Relaxed crystal structures

CsSbF6 (F-43m), relaxed in HSE06:
{"group": "F-43m", "cell": {"a": 9.445}, "sites": [["Sb", "4a", 0, 0, 0], ["Cs", "4c", 0.25, 0.25, 0.25], ["F", "24f", 0.2001, 0, 0]]}

CsAsF6 (F-43m), relaxed in HSE06:
{"group": "F-43m", "cell": {"a": 9.227}, "sites": [["As", "4a", 0, 0, 0], ["Cs", "4c", 0.25, 0.25, 0.25], ["F", "24f", 0.1881, 0, 0]]}

CsNbF6 (F-43m), relaxed in HSE06:
{"group": "F-43m", "cell": {"a": 9.458}, "sites": [["Nb", "4a", 0, 0, 0], ["Cs", "4c", 0.25, 0.25, 0.25], ["F", "24f", 0.2003, 0, 0]]}

CsSbF6 (P63mc), relaxed in HSE06:
{"group": "P6_3mc", "cell": {"a": 6.684, "c": 10.88}, "sites": [["Sb", "2b", "1/3", "2/3", 0], ["Cs", "2b", "1/3", "2/3", 0.3763], ["F", "6c", 0.4666, 0.5334, 0.1004], ["F", "6c", 0.1998, 0.8002, 0.9001]]}

Cs3YF6 (Fm-3m), relaxed in HSE06:
{"group": "Fm-3m", "cell": {"a": 9.995}, "sites": [["Y", "4a", 0, 0, 0], ["Cs", "4b", 0.5, 0.5, 0.5], ["Cs", "8c", 0.25, 0.25, 0.25], ["F", "24e", 0.2167, 0, 0]]}
